Relaxed crystal structures

CoCr3Te8 (C2/m), relaxed in r2SCAN+rVV10:
{"group": "C2/m", "cell": {"a": 13.297, "b": 7.678, "c": 8.915, "beta": 138.38}, "sites": [["Co", "2a", 0, 0, 0], ["Cr", "2b", 0, 0.5, 0], ["Cr", "4e", 0.25, 0.25, 0], ["Te", "4i", 0.0354, 0, 0.7513], ["Te", "4i", 0.4633, 0, 0.2583], ["Te", "8j", 0.2024, 0.2401, 0.2449]]}

CrTi3Te8 (R-3m), relaxed in r2SCAN+rVV10:
{"group": "R-3m", "cell": {"a": 7.513, "c": 20.558}, "sites": [["Cr", "3a", 0, 0, 0], ["Ti", "9e", 0.5, 0, 0], ["Te", "6c", 0, 0, 0.25], ["Te", "18h", 0.1649, 0.8351, 0.0824]]}

CrTi3Te8 (C2/m), relaxed in r2SCAN+rVV10:
{"group": "C2/m", "cell": {"a": 13.107, "b": 7.579, "c": 9.274, "beta": 135.05}, "sites": [["Cr", "2a", 0, 0, 0], ["Ti", "2b", 0, 0.5, 0], ["Ti", "4e", 0.25, 0.25, 0], ["Te", "4i", 0.0372, 0, 0.7448], ["Te", "4i", 0.4627, 0, 0.2584], ["Te", "8j", 0.2098, 0.2475, 0.2542]]}

Ga2CrTe4 (P-3m1), relaxed in r2SCAN+rVV10:
{"group": "P-3m1", "cell": {"a": 4.144, "c": 13.867}, "sites": [["Ga", "2d", "1/3", "2/3", 0.2912], ["Cr", "1a", 0, 0, 0], ["Te", "2d", "1/3", "2/3", 0.1031], ["Te", "2d", "1/3", "2/3", 0.6215]]}

MnNb2Te6 (C2/m), relaxed in r2SCAN+rVV10:
{"group": "C2/m", "cell": {"a": 14.665, "b": 3.65, "c": 9.338, "beta": 106.23}, "sites": [["Mn", "2a", 0, 0, 0], ["Nb", "4i", 0.3109, 0, 0.6304], ["Te", "4i", 0.0351, 0, 0.3008], ["Te", "4i", 0.3257, 0, 0.3413], ["Te", "4i", 0.3601, 0, 0.9538]]}
